Relaxed surfaces of Zr2Te (Pnma)

Miller indices refer to the conventional cell with roughly a = 20.0 Å, b = 3.9 Å, c = 10.7 Å. A slab's termination, or an adsorbate's site, needn't be the most stable one. Unless it was free, the lattice is the bulk crystal's, which may come from another functional.

A (100) slab with Te2 beyond the crystal's formula (18 Te and 32 Zr atoms), relaxed in r2SCAN:
50
Lattice="3.8627 0 0 0 10.7224 0 0 0 44.6199" pbc="T T F"
Te 2.897 4.978 7.674
Zr 0.966 6.227 9.5
Te 2.897 8.528 9.632
Zr 2.897 3.749 10.205
Te 0.966 1.533 10.757
Zr 0.966 9.417 11.712
Zr 2.897 6.51 11.969
Zr 0.966 4.204 12.576
Zr 2.897 1.188 12.984
Te 2.897 8.982 13.795
Zr 0.966 6.893 14.362
Te 0.966 2.351 14.901
Zr 2.897 4.503 15.218
Zr 0.966 10.273 15.489
Zr 2.897 8.052 16.769
Te 0.966 5.747 17.088
Te 2.897 0.398 17.522
Zr 0.966 2.701 17.82
Zr 2.897 4.908 19.141
Zr 0.966 9.883 19.402
Te 2.897 7.716 19.687
Zr 2.897 1.585 20.221
Te 0.966 3.631 20.857
Zr 0.966 6.554 21.644
Zr 2.897 9.553 22
Zr 0.966 1.169 22.62
Zr 2.897 4.168 22.976
Te 2.897 7.091 23.763
Zr 0.966 9.138 24.399
Te 0.966 3.007 24.933
Zr 2.897 0.839 25.218
Zr 0.966 5.814 25.479
Zr 2.897 8.021 26.8
Te 0.966 10.325 27.098
Te 2.897 4.976 27.532
Zr 0.966 2.67 27.851
Zr 2.897 0.449 29.13
Zr 0.966 6.219 29.402
Te 2.897 8.371 29.719
Zr 2.897 3.83 30.257
Te 0.966 1.741 30.825
Zr 0.966 9.535 31.636
Zr 2.897 6.519 32.043
Zr 0.966 4.212 32.651
Zr 2.897 1.305 32.907
Te 2.897 9.189 33.863
Zr 0.966 6.973 34.415
Te 0.966 2.195 34.988
Zr 2.897 4.496 35.12
Te 0.966 5.745 36.946

A (100) slab with Te2 beyond the crystal's formula (14 Te and 24 Zr atoms), relaxed in r2SCAN:
38
Lattice="3.8627 0 0 0 10.7224 0 0 0 35.4484" pbc="T T F"
Te 0.966 0.217 7.386
Te 2.897 4.992 7.865
Zr 0.966 2.841 8.415
Zr 2.897 0.415 9.569
Zr 0.966 6.11 9.896
Te 2.897 8.324 9.941
Zr 2.897 3.767 10.695
Te 0.966 1.686 11.28
Zr 0.966 9.439 11.978
Zr 2.897 6.492 12.376
Zr 0.966 4.16 13.059
Zr 2.897 1.147 13.378
Te 2.897 8.951 14.133
Zr 0.966 6.894 14.805
Te 0.966 2.294 15.34
Zr 2.897 4.468 15.664
Zr 0.966 10.202 15.885
Zr 2.897 8.004 17.196
Te 0.966 5.703 17.521
Te 2.897 0.342 17.927
Zr 0.966 2.643 18.253
Zr 2.897 4.841 19.564
Zr 0.966 9.829 19.784
Te 2.897 7.655 20.108
Zr 2.897 1.532 20.644
Te 0.966 3.59 21.316
Zr 0.966 6.508 22.07
Zr 2.897 9.521 22.389
Zr 0.966 1.131 23.073
Zr 2.897 4.078 23.471
Te 2.897 7.047 24.168
Zr 0.966 9.128 24.753
Te 0.966 2.962 25.507
Zr 2.897 0.749 25.553
Zr 0.966 5.776 25.879
Zr 2.897 8.202 27.033
Te 0.966 10.353 27.583
Te 2.897 5.579 28.062

A (100) slab with Te5 beyond the crystal's formula (30 Te and 50 Zr atoms), relaxed in r2SCAN:
80
Lattice="3.8627 0 0 0 21.4448 0 0 0 39.8101" pbc="T T F"
Te 0.966 2.147 7.27
Zr 2.897 3.981 8.178
Te 0.966 5.653 9.543
Te 0.966 15.882 9.583
Te 2.897 0.34 10.116
Te 2.897 11.099 10.063
Zr 0.966 2.664 10.35
Zr 0.966 13.252 10.603
Zr 2.897 4.951 11.7
Zr 2.897 15.688 11.762
Zr 0.966 9.985 12.108
Zr 0.966 20.714 12.112
Te 2.897 7.771 12.168
Te 2.897 18.494 12.176
Zr 2.897 1.644 12.788
Zr 2.897 12.338 12.882
Te 0.966 3.682 13.396
Te 0.966 14.412 13.47
Zr 0.966 6.62 14.151
Zr 0.966 17.362 14.197
Zr 2.897 9.601 14.581
Zr 2.897 20.312 14.595
Zr 0.966 1.21 15.19
Zr 0.966 11.936 15.243
Zr 2.897 4.205 15.518
Zr 2.897 14.936 15.574
Te 2.897 7.12 16.304
Te 2.897 17.845 16.343
Zr 0.966 9.177 16.988
Zr 0.966 19.901 16.991
Te 0.966 3.055 17.489
Te 0.966 13.792 17.534
Zr 2.897 0.881 17.811
Zr 2.897 11.613 17.843
Zr 0.966 5.864 18.048
Zr 0.966 16.605 18.101
Zr 2.897 8.067 19.366
Zr 2.897 18.802 19.407
Te 0.966 10.375 19.696
Te 0.966 21.104 19.694
Te 2.897 5.011 20.093
Te 2.897 15.745 20.138
Zr 0.966 2.708 20.41
Zr 0.966 13.439 20.438
Zr 2.897 0.509 21.737
Zr 2.897 11.236 21.735
Zr 0.966 6.244 21.955
Zr 0.966 16.971 22.012
Te 2.897 8.42 22.275
Te 2.897 19.148 22.322
Zr 2.897 3.807 22.8
Zr 2.897 14.546 22.841
Te 0.966 1.754 23.492
Te 0.966 12.487 23.484
Zr 0.966 9.569 24.234
Zr 0.966 20.293 24.294
Zr 2.897 6.567 24.563
Zr 2.897 17.3 24.624
Zr 0.966 4.232 25.213
Zr 0.966 14.957 25.233
Zr 2.897 11.999 25.624
Zr 2.897 1.259 25.651
Te 2.897 9.046 26.338
Te 2.897 19.767 26.416
Zr 0.966 6.974 26.922
Zr 0.966 17.728 27.029
Te 0.966 2.409 27.632
Te 0.966 13.131 27.647
Zr 2.897 4.621 27.688
Zr 2.897 15.353 27.713
Zr 0.966 10.321 28.048
Zr 0.966 21.037 28.11
Zr 2.897 7.883 29.204
Zr 2.897 18.754 29.464
Te 0.966 5.728 29.739
Te 0.966 16.43 29.705
Te 2.897 10.51 30.229
Te 2.897 0.299 30.265
Zr 0.966 20.074 31.632
Te 2.897 18.243 32.545

A (100) slab (12 Te and 24 Zr atoms), relaxed in RPBE:
36
Lattice="3.8801 0 0 0 10.8166 0 0 0 34.7826" pbc="T T F"
Te 2.91 0.501 7.464
Zr 0.97 2.719 8.157
Zr 2.91 4.933 9.331
Te 2.91 7.806 9.444
Zr 0.97 10.08 9.45
Zr 2.91 1.575 10.341
Te 0.97 3.662 10.988
Zr 0.97 6.675 11.533
Zr 2.91 9.608 11.947
Zr 0.97 1.124 12.714
Zr 2.91 4.171 13.077
Te 2.91 7.133 13.737
Zr 0.97 9.209 14.421
Te 0.97 3.016 15.027
Zr 2.91 0.818 15.32
Zr 0.97 5.875 15.516
Zr 2.91 8.068 16.831
Te 0.97 10.388 17.194
Te 2.91 4.98 17.589
Zr 0.97 2.659 17.952
Zr 2.91 0.467 19.267
Zr 0.97 6.226 19.463
Te 2.91 8.425 19.756
Zr 2.91 3.801 20.362
Te 0.97 1.725 21.046
Zr 0.97 9.579 21.705
Zr 2.91 6.532 22.068
Zr 0.97 4.199 22.836
Zr 2.91 1.267 23.249
Te 2.91 9.07 23.795
Zr 0.97 6.984 24.441
Te 0.97 2.397 25.339
Zr 2.91 4.671 25.332
Zr 0.97 10.342 25.451
Zr 2.91 8.128 26.626
Te 0.97 5.909 27.318

A (100) slab with H added as an adsorbate (1 H, 24 Te and 48 Zr atoms), relaxed in RPBE with the first 36 atoms held:
73
Lattice="7.7602 0 0 0 10.8166 0 0 0 34.7826" pbc="T T F"
Te 2.91 0.501 6.214
Te 6.79 0.501 6.214
Zr 0.97 2.719 6.907
Zr 4.85 2.719 6.907
Zr 2.91 4.933 8.081
Zr 6.79 4.933 8.081
Te 2.91 7.806 8.194
Te 6.79 7.806 8.194
Zr 0.97 10.08 8.2
Zr 4.85 10.08 8.2
Zr 2.91 1.575 9.091
Zr 6.79 1.575 9.091
Te 0.97 3.662 9.738
Te 4.85 3.662 9.738
Zr 0.97 6.675 10.283
Zr 4.85 6.675 10.283
Zr 2.91 9.608 10.697
Zr 6.79 9.608 10.697
Zr 0.97 1.124 11.464
Zr 4.85 1.124 11.464
Zr 2.91 4.171 11.827
Zr 6.79 4.171 11.827
Te 2.91 7.133 12.487
Te 6.79 7.133 12.487
Zr 0.97 9.209 13.171
Zr 4.85 9.209 13.171
Te 0.97 3.016 13.777
Te 4.85 3.016 13.777
Zr 2.91 0.818 14.07
Zr 6.79 0.818 14.07
Zr 0.97 5.875 14.266
Zr 4.85 5.875 14.266
Zr 2.91 8.068 15.581
Zr 6.79 8.068 15.581
Te 0.97 10.388 15.944
Te 4.85 10.388 15.944
Te 2.91 4.98 16.337
Te 6.79 4.979 16.335
Zr 0.971 2.661 16.702
Zr 4.848 2.661 16.702
Zr 2.909 0.466 18.019
Zr 6.789 0.467 18.015
Zr 0.968 6.226 18.213
Zr 4.85 6.226 18.212
Te 2.909 8.424 18.51
Te 6.788 8.425 18.502
Zr 2.909 3.799 19.109
Zr 6.789 3.801 19.106
Te 0.964 1.725 19.797
Te 4.852 1.724 19.798
Zr 0.96 9.583 20.458
Zr 4.856 9.583 20.458
Zr 2.909 6.52 20.819
Zr 6.788 6.538 20.816
Zr 0.965 4.196 21.588
Zr 4.85 4.196 21.588
Zr 2.907 1.252 21.982
Zr 6.788 1.28 22.013
Te 2.907 9.043 22.521
Te 6.787 9.088 22.557
Zr 0.954 6.982 23.192
Zr 4.86 6.981 23.193
Te 0.979 2.383 24.092
Te 4.837 2.383 24.092
Zr 2.907 4.66 24.079
Zr 6.787 4.655 24.083
Zr 1 10.312 24.232
Zr 4.812 10.312 24.233
Zr 2.906 8.124 25.392
Zr 6.785 8.108 25.386
H 2.905 10.193 25.405
Te 0.973 5.914 26.073
Te 4.839 5.913 26.073

A (100) slab with OH added as an adsorbate (1 H, 1 O, 24 Te and 48 Zr atoms), relaxed in RPBE with the first 36 atoms held:
74
Lattice="7.7602 0 0 0 10.8166 0 0 0 34.7826" pbc="T T F"
Te 2.91 0.501 6.214
Te 6.79 0.501 6.214
Zr 0.97 2.719 6.907
Zr 4.85 2.719 6.907
Zr 2.91 4.933 8.081
Zr 6.79 4.933 8.081
Te 2.91 7.806 8.194
Te 6.79 7.806 8.194
Zr 0.97 10.08 8.2
Zr 4.85 10.08 8.2
Zr 2.91 1.575 9.091
Zr 6.79 1.575 9.091
Te 0.97 3.662 9.738
Te 4.85 3.662 9.738
Zr 0.97 6.675 10.283
Zr 4.85 6.675 10.283
Zr 2.91 9.608 10.697
Zr 6.79 9.608 10.697
Zr 0.97 1.124 11.464
Zr 4.85 1.124 11.464
Zr 2.91 4.171 11.827
Zr 6.79 4.171 11.827
Te 2.91 7.133 12.487
Te 6.79 7.133 12.487
Zr 0.97 9.209 13.171
Zr 4.85 9.209 13.171
Te 0.97 3.016 13.777
Te 4.85 3.016 13.777
Zr 2.91 0.818 14.07
Zr 6.79 0.818 14.07
Zr 0.97 5.875 14.266
Zr 4.85 5.875 14.266
Zr 2.91 8.068 15.581
Zr 6.79 8.068 15.581
Te 0.97 10.388 15.944
Te 4.85 10.388 15.944
Te 2.911 4.979 16.338
Te 6.789 4.979 16.338
Zr 0.97 2.659 16.698
Zr 4.85 2.66 16.699
Zr 2.908 0.466 18.019
Zr 6.792 0.466 18.019
Zr 0.97 6.223 18.213
Zr 4.85 6.227 18.217
Te 2.906 8.425 18.504
Te 6.794 8.425 18.504
Zr 2.904 3.8 19.11
Zr 6.796 3.8 19.11
Te 0.97 1.726 19.802
Te 4.85 1.729 19.792
Zr 4.85 9.583 20.442
Zr 0.97 9.578 20.469
Zr 2.909 6.536 20.817
Zr 6.792 6.536 20.817
Zr 0.97 4.191 21.586
Zr 4.85 4.209 21.587
Zr 2.916 1.273 21.997
Zr 6.785 1.273 21.997
Te 2.922 9.063 22.544
Te 6.778 9.063 22.544
Zr 0.97 7.002 23.222
Zr 4.85 6.984 23.188
Te 0.97 2.39 24.083
Te 4.85 2.399 24.108
Zr 2.923 4.68 24.085
Zr 6.777 4.68 24.085
Zr 0.97 10.33 24.146
Zr 4.85 10.33 24.193
Zr 2.844 8.202 25.451
Zr 6.856 8.202 25.451
Te 0.97 5.81 26.077
Te 4.85 6.034 26.07
O 0.97 9.349 26.249
H 0.97 9.908 27.045

A (100) slab with OH added as an adsorbate (1 H, 1 O, 24 Te and 48 Zr atoms), relaxed in RPBE with the first 36 atoms held:
74
Lattice="7.7602 0 0 0 10.8166 0 0 0 34.7826" pbc="T T F"
Te 2.91 0.501 6.214
Te 6.79 0.501 6.214
Zr 0.97 2.719 6.907
Zr 4.85 2.719 6.907
Zr 2.91 4.933 8.081
Zr 6.79 4.933 8.081
Te 2.91 7.806 8.194
Te 6.79 7.806 8.194
Zr 0.97 10.08 8.2
Zr 4.85 10.08 8.2
Zr 2.91 1.575 9.091
Zr 6.79 1.575 9.091
Te 0.97 3.662 9.738
Te 4.85 3.662 9.738
Zr 0.97 6.675 10.283
Zr 4.85 6.675 10.283
Zr 2.91 9.608 10.697
Zr 6.79 9.608 10.697
Zr 0.97 1.124 11.464
Zr 4.85 1.124 11.464
Zr 2.91 4.171 11.827
Zr 6.79 4.171 11.827
Te 2.91 7.133 12.487
Te 6.79 7.133 12.487
Zr 0.97 9.209 13.171
Zr 4.85 9.209 13.171
Te 0.97 3.016 13.777
Te 4.85 3.016 13.777
Zr 2.91 0.818 14.07
Zr 6.79 0.818 14.07
Zr 0.97 5.875 14.266
Zr 4.85 5.875 14.266
Zr 2.91 8.068 15.581
Zr 6.79 8.068 15.581
Te 0.97 10.388 15.944
Te 4.85 10.388 15.944
Te 2.91 4.98 16.338
Te 6.79 4.978 16.338
Zr 0.971 2.659 16.7
Zr 4.849 2.659 16.7
Zr 2.91 0.465 18.014
Zr 6.79 0.467 18.021
Zr 0.969 6.226 18.211
Zr 4.851 6.226 18.211
Te 2.91 8.42 18.498
Te 6.79 8.431 18.506
Zr 2.91 3.807 19.111
Zr 6.79 3.796 19.113
Te 0.977 1.725 19.799
Te 4.843 1.725 19.799
Zr 1.001 9.574 20.452
Zr 4.819 9.574 20.452
Zr 6.79 6.528 20.798
Zr 2.91 6.557 20.835
Zr 0.984 4.212 21.585
Zr 4.836 4.212 21.585
Zr 2.91 1.274 22.015
Zr 6.79 1.264 21.997
Te 6.79 9.059 22.495
Te 2.91 9.06 22.601
Zr 0.954 6.983 23.182
Zr 4.866 6.983 23.182
Te 0.959 2.423 24.097
Te 4.861 2.423 24.097
Zr 2.91 4.698 24.108
Zr 6.79 4.696 24.078
Zr 0.929 10.37 24.157
Zr 4.892 10.37 24.157
Zr 6.79 8.126 25.323
Zr 2.91 8.294 25.688
Te 0.985 5.936 26.067
Te 4.835 5.936 26.067
O 2.91 9.235 27.386
H 2.91 9.731 28.211

A (100) slab with N added as an adsorbate (1 N, 24 Te and 48 Zr atoms), relaxed in RPBE with the first 58 atoms held:
73
Lattice="7.7602 0 0 0 10.8166 0 0 0 34.7826" pbc="T T F"
Te 2.91 0.501 6.214
Te 6.79 0.501 6.214
Zr 0.97 2.719 6.907
Zr 4.85 2.719 6.907
Zr 2.91 4.933 8.081
Zr 6.79 4.933 8.081
Te 2.91 7.806 8.194
Te 6.79 7.806 8.194
Zr 0.97 10.08 8.2
Zr 4.85 10.08 8.2
Zr 2.91 1.575 9.091
Zr 6.79 1.575 9.091
Te 0.97 3.662 9.738
Te 4.85 3.662 9.738
Zr 0.97 6.675 10.283
Zr 4.85 6.675 10.283
Zr 2.91 9.608 10.697
Zr 6.79 9.608 10.697
Zr 0.97 1.124 11.464
Zr 4.85 1.124 11.464
Zr 2.91 4.171 11.827
Zr 6.79 4.171 11.827
Te 2.91 7.133 12.487
Te 6.79 7.133 12.487
Zr 0.97 9.209 13.171
Zr 4.85 9.209 13.171
Te 0.97 3.016 13.777
Te 4.85 3.016 13.777
Zr 2.91 0.818 14.07
Zr 6.79 0.818 14.07
Zr 0.97 5.875 14.266
Zr 4.85 5.875 14.266
Zr 2.91 8.068 15.581
Zr 6.79 8.068 15.581
Te 0.97 10.388 15.944
Te 4.85 10.388 15.944
Te 2.91 4.98 16.339
Te 6.79 4.98 16.339
Zr 0.97 2.659 16.702
Zr 4.85 2.659 16.702
Zr 2.91 0.467 18.017
Zr 6.79 0.467 18.017
Zr 0.97 6.226 18.213
Zr 4.85 6.226 18.213
Te 2.91 8.425 18.506
Te 6.79 8.425 18.506
Zr 2.91 3.801 19.112
Zr 6.79 3.801 19.112
Te 0.97 1.725 19.796
Te 4.85 1.725 19.796
Zr 0.97 9.579 20.455
Zr 4.85 9.579 20.455
Zr 2.91 6.532 20.818
Zr 6.79 6.532 20.818
Zr 0.97 4.199 21.586
Zr 4.85 4.199 21.586
Zr 2.91 1.267 21.999
Zr 6.79 1.267 21.999
Te 6.79 9.004 22.471
Te 2.91 9.134 22.65
Zr 0.975 7.009 23.269
Zr 4.845 7.01 23.269
Zr 2.91 4.612 24.046
Te 0.978 2.343 24.079
Te 4.842 2.343 24.079
Zr 6.79 4.635 24.07
Zr 0.745 10.278 24.399
Zr 5.075 10.278 24.399
Zr 2.91 8.016 25.434
N 6.79 9.946 25.547
Zr 6.79 7.923 25.655
Te 1.02 5.739 26.101
Te 4.8 5.739 26.101

A (100) slab with N added as an adsorbate (1 N, 24 Te and 48 Zr atoms), relaxed in RPBE with the first 58 atoms held:
73
Lattice="7.7602 0 0 0 10.8166 0 0 0 34.7826" pbc="T T F"
Te 2.91 0.501 6.214
Te 6.79 0.501 6.214
Zr 0.97 2.719 6.907
Zr 4.85 2.719 6.907
Zr 2.91 4.933 8.081
Zr 6.79 4.933 8.081
Te 2.91 7.806 8.194
Te 6.79 7.806 8.194
Zr 0.97 10.08 8.2
Zr 4.85 10.08 8.2
Zr 2.91 1.575 9.091
Zr 6.79 1.575 9.091
Te 0.97 3.662 9.738
Te 4.85 3.662 9.738
Zr 0.97 6.675 10.283
Zr 4.85 6.675 10.283
Zr 2.91 9.608 10.697
Zr 6.79 9.608 10.697
Zr 0.97 1.124 11.464
Zr 4.85 1.124 11.464
Zr 2.91 4.171 11.827
Zr 6.79 4.171 11.827
Te 2.91 7.133 12.487
Te 6.79 7.133 12.487
Zr 0.97 9.209 13.171
Zr 4.85 9.209 13.171
Te 0.97 3.016 13.777
Te 4.85 3.016 13.777
Zr 2.91 0.818 14.07
Zr 6.79 0.818 14.07
Zr 0.97 5.875 14.266
Zr 4.85 5.875 14.266
Zr 2.91 8.068 15.581
Zr 6.79 8.068 15.581
Te 0.97 10.388 15.944
Te 4.85 10.388 15.944
Te 2.91 4.98 16.339
Te 6.79 4.98 16.339
Zr 0.97 2.659 16.702
Zr 4.85 2.659 16.702
Zr 2.91 0.467 18.017
Zr 6.79 0.467 18.017
Zr 0.97 6.226 18.213
Zr 4.85 6.226 18.213
Te 2.91 8.425 18.506
Te 6.79 8.425 18.506
Zr 2.91 3.801 19.112
Zr 6.79 3.801 19.112
Te 0.97 1.725 19.796
Te 4.85 1.725 19.796
Zr 0.97 9.579 20.455
Zr 4.85 9.579 20.455
Zr 2.91 6.532 20.818
Zr 6.79 6.532 20.818
Zr 0.97 4.199 21.586
Zr 4.85 4.199 21.586
Zr 2.91 1.267 21.999
Zr 6.79 1.267 21.999
Te 2.94 9.051 22.533
Te 6.761 9.051 22.533
Zr 4.85 6.937 23.211
Zr 0.97 7.061 23.382
Te 0.97 2.369 24.064
Te 4.85 2.37 24.093
Zr 2.908 4.637 24.079
Zr 6.792 4.637 24.079
Zr 0.97 10.345 24.134
Zr 4.85 10.31 24.209
N 0.97 8.675 25.394
Zr 2.948 8.045 25.5
Zr 6.752 8.045 25.5
Te 0.97 5.564 26.125
Te 4.85 5.776 26.108

A (100) slab (12 Te and 24 Zr atoms), relaxed in r2SCAN:
36
Lattice="3.8627 0 0 0 10.7224 0 0 0 34.6062" pbc="T T F"
Te 2.897 0.488 7.465
Zr 0.966 2.687 8.131
Zr 2.897 4.892 9.296
Te 2.897 7.732 9.445
Zr 0.966 9.981 9.424
Zr 2.897 1.566 10.304
Te 0.966 3.629 10.944
Zr 0.966 6.606 11.507
Zr 2.897 9.528 11.91
Zr 0.966 1.111 12.659
Zr 2.897 4.145 13.016
Te 2.897 7.072 13.686
Zr 0.966 9.126 14.363
Te 0.966 2.991 14.945
Zr 2.897 0.816 15.242
Zr 0.966 5.821 15.447
Zr 2.897 8.008 16.755
Te 0.966 10.311 17.1
Te 2.897 4.95 17.506
Zr 0.966 2.647 17.852
Zr 2.897 0.46 19.159
Zr 0.966 6.178 19.364
Te 2.897 8.352 19.661
Zr 2.897 3.765 20.243
Te 0.966 1.711 20.92
Zr 0.966 9.506 21.59
Zr 2.897 6.473 21.947
Zr 0.966 4.167 22.697
Zr 2.897 1.245 23.099
Te 2.897 8.99 23.662
Zr 0.966 6.927 24.302
Te 0.966 2.37 25.161
Zr 2.897 4.62 25.183
Zr 0.966 10.253 25.31
Zr 2.897 8.048 26.475
Te 0.966 5.849 27.141

A (100) slab with H added as an adsorbate (1 H, 24 Te and 48 Zr atoms), relaxed in r2SCAN with the first 58 atoms held:
73
Lattice="7.7255 0 0 0 10.7224 0 0 0 34.6062" pbc="T T F"
Te 2.897 0.488 6.215
Te 6.76 0.488 6.215
Zr 0.966 2.687 6.881
Zr 4.828 2.687 6.881
Zr 2.897 4.892 8.046
Zr 6.76 4.892 8.046
Te 2.897 7.732 8.195
Te 6.76 7.732 8.195
Zr 0.966 9.981 8.174
Zr 4.828 9.981 8.174
Zr 2.897 1.566 9.054
Zr 6.76 1.566 9.054
Te 0.966 3.629 9.694
Te 4.828 3.629 9.694
Zr 0.966 6.606 10.257
Zr 4.828 6.606 10.257
Zr 2.897 9.528 10.66
Zr 6.76 9.528 10.66
Zr 0.966 1.111 11.409
Zr 4.828 1.111 11.409
Zr 2.897 4.145 11.766
Zr 6.76 4.145 11.766
Te 2.897 7.072 12.436
Te 6.76 7.072 12.436
Zr 0.966 9.126 13.113
Zr 4.828 9.126 13.113
Te 0.966 2.991 13.695
Te 4.828 2.991 13.695
Zr 2.897 0.816 13.992
Zr 6.76 0.816 13.992
Zr 0.966 5.821 14.197
Zr 4.828 5.821 14.197
Zr 2.897 8.008 15.505
Zr 6.76 8.008 15.505
Te 0.966 10.311 15.85
Te 4.828 10.311 15.85
Te 2.897 4.95 16.256
Te 6.76 4.95 16.256
Zr 0.966 2.647 16.602
Zr 4.828 2.647 16.602
Zr 2.897 0.46 17.909
Zr 6.76 0.46 17.909
Zr 0.966 6.178 18.114
Zr 4.828 6.178 18.114
Te 2.897 8.352 18.411
Te 6.76 8.352 18.411
Zr 2.897 3.765 18.993
Zr 6.76 3.765 18.993
Te 0.966 1.711 19.67
Te 4.828 1.711 19.67
Zr 0.966 9.506 20.34
Zr 4.828 9.506 20.34
Zr 2.897 6.473 20.697
Zr 6.76 6.473 20.697
Zr 0.966 4.167 21.447
Zr 4.828 4.167 21.447
Zr 2.897 1.245 21.849
Zr 6.76 1.245 21.849
Te 2.897 9 22.417
Te 6.76 8.975 22.393
Zr 0.972 6.925 23.052
Zr 4.822 6.924 23.052
Te 0.961 2.36 23.913
Te 4.833 2.36 23.913
Zr 2.897 4.61 23.929
Zr 6.76 4.609 23.935
Zr 0.946 10.225 24.089
Zr 4.848 10.225 24.089
Zr 2.898 8.029 25.231
Zr 6.759 8.044 25.238
H 6.762 10.099 25.227
Te 0.959 5.855 25.895
Te 4.835 5.854 25.895

A (100) slab with OH added as an adsorbate (1 H, 1 O, 24 Te and 48 Zr atoms), relaxed in r2SCAN with the first 58 atoms held:
74
Lattice="7.7255 0 0 0 10.7224 0 0 0 34.6062" pbc="T T F"
Te 2.897 0.488 6.215
Te 6.76 0.488 6.215
Zr 0.966 2.687 6.881
Zr 4.828 2.687 6.881
Zr 2.897 4.892 8.046
Zr 6.76 4.892 8.046
Te 2.897 7.732 8.195
Te 6.76 7.732 8.195
Zr 0.966 9.981 8.174
Zr 4.828 9.981 8.174
Zr 2.897 1.566 9.054
Zr 6.76 1.566 9.054
Te 0.966 3.629 9.694
Te 4.828 3.629 9.694
Zr 0.966 6.606 10.257
Zr 4.828 6.606 10.257
Zr 2.897 9.528 10.66
Zr 6.76 9.528 10.66
Zr 0.966 1.111 11.409
Zr 4.828 1.111 11.409
Zr 2.897 4.145 11.766
Zr 6.76 4.145 11.766
Te 2.897 7.072 12.436
Te 6.76 7.072 12.436
Zr 0.966 9.126 13.113
Zr 4.828 9.126 13.113
Te 0.966 2.991 13.695
Te 4.828 2.991 13.695
Zr 2.897 0.816 13.992
Zr 6.76 0.816 13.992
Zr 0.966 5.821 14.197
Zr 4.828 5.821 14.197
Zr 2.897 8.008 15.505
Zr 6.76 8.008 15.505
Te 0.966 10.311 15.85
Te 4.828 10.311 15.85
Te 2.897 4.95 16.256
Te 6.76 4.95 16.256
Zr 0.966 2.647 16.602
Zr 4.828 2.647 16.602
Zr 2.897 0.46 17.909
Zr 6.76 0.46 17.909
Zr 0.966 6.178 18.114
Zr 4.828 6.178 18.114
Te 2.897 8.352 18.411
Te 6.76 8.352 18.411
Zr 2.897 3.765 18.993
Zr 6.76 3.765 18.993
Te 0.966 1.711 19.67
Te 4.828 1.711 19.67
Zr 0.966 9.506 20.34
Zr 4.828 9.506 20.34
Zr 2.897 6.473 20.697
Zr 6.76 6.473 20.697
Zr 0.966 4.167 21.447
Zr 4.828 4.167 21.447
Zr 2.897 1.245 21.849
Zr 6.76 1.245 21.849
Te 2.903 8.982 22.41
Te 6.754 8.98 22.41
Zr 4.827 6.929 23.049
Zr 0.967 6.94 23.082
Te 0.965 2.36 23.906
Te 4.829 2.369 23.929
Zr 2.91 4.624 23.933
Zr 6.747 4.628 23.938
Zr 0.964 10.234 24.016
Zr 4.83 10.238 24.046
Zr 2.828 8.125 25.298
Zr 6.829 8.114 25.296
Te 0.971 5.752 25.902
Te 4.824 5.97 25.893
O 0.961 9.248 26.07
H 0.961 9.78 26.874

A (100) slab with OH added as an adsorbate (1 H, 1 O, 24 Te and 48 Zr atoms), relaxed in r2SCAN with the first 58 atoms held:
74
Lattice="7.7255 0 0 0 10.7224 0 0 0 34.6062" pbc="T T F"
Te 2.897 0.488 6.215
Te 6.76 0.488 6.215
Zr 0.966 2.687 6.881
Zr 4.828 2.687 6.881
Zr 2.897 4.892 8.046
Zr 6.76 4.892 8.046
Te 2.897 7.732 8.195
Te 6.76 7.732 8.195
Zr 0.966 9.981 8.174
Zr 4.828 9.981 8.174
Zr 2.897 1.566 9.054
Zr 6.76 1.566 9.054
Te 0.966 3.629 9.694
Te 4.828 3.629 9.694
Zr 0.966 6.606 10.257
Zr 4.828 6.606 10.257
Zr 2.897 9.528 10.66
Zr 6.76 9.528 10.66
Zr 0.966 1.111 11.409
Zr 4.828 1.111 11.409
Zr 2.897 4.145 11.766
Zr 6.76 4.145 11.766
Te 2.897 7.072 12.436
Te 6.76 7.072 12.436
Zr 0.966 9.126 13.113
Zr 4.828 9.126 13.113
Te 0.966 2.991 13.695
Te 4.828 2.991 13.695
Zr 2.897 0.816 13.992
Zr 6.76 0.816 13.992
Zr 0.966 5.821 14.197
Zr 4.828 5.821 14.197
Zr 2.897 8.008 15.505
Zr 6.76 8.008 15.505
Te 0.966 10.311 15.85
Te 4.828 10.311 15.85
Te 2.897 4.95 16.256
Te 6.76 4.95 16.256
Zr 0.966 2.647 16.602
Zr 4.828 2.647 16.602
Zr 2.897 0.46 17.909
Zr 6.76 0.46 17.909
Zr 0.966 6.178 18.114
Zr 4.828 6.178 18.114
Te 2.897 8.352 18.411
Te 6.76 8.352 18.411
Zr 2.897 3.765 18.993
Zr 6.76 3.765 18.993
Te 0.966 1.711 19.67
Te 4.828 1.711 19.67
Zr 0.966 9.506 20.34
Zr 4.828 9.506 20.34
Zr 2.897 6.473 20.697
Zr 6.76 6.473 20.697
Zr 0.966 4.167 21.447
Zr 4.828 4.167 21.447
Zr 2.897 1.245 21.849
Zr 6.76 1.245 21.849
Te 2.897 8.998 22.416
Te 6.759 8.96 22.399
Zr 0.982 6.924 23.066
Zr 4.812 6.922 23.067
Te 0.964 2.351 23.921
Te 4.832 2.351 23.921
Zr 2.898 4.594 23.92
Zr 6.761 4.6 23.936
Zr 0.94 10.225 24.098
Zr 4.853 10.223 24.1
Zr 2.902 8.009 25.221
Zr 6.756 7.993 25.291
O 6.762 10.216 25.455
Te 0.962 5.828 25.907
Te 4.833 5.824 25.907
H 6.759 10.707 26.283
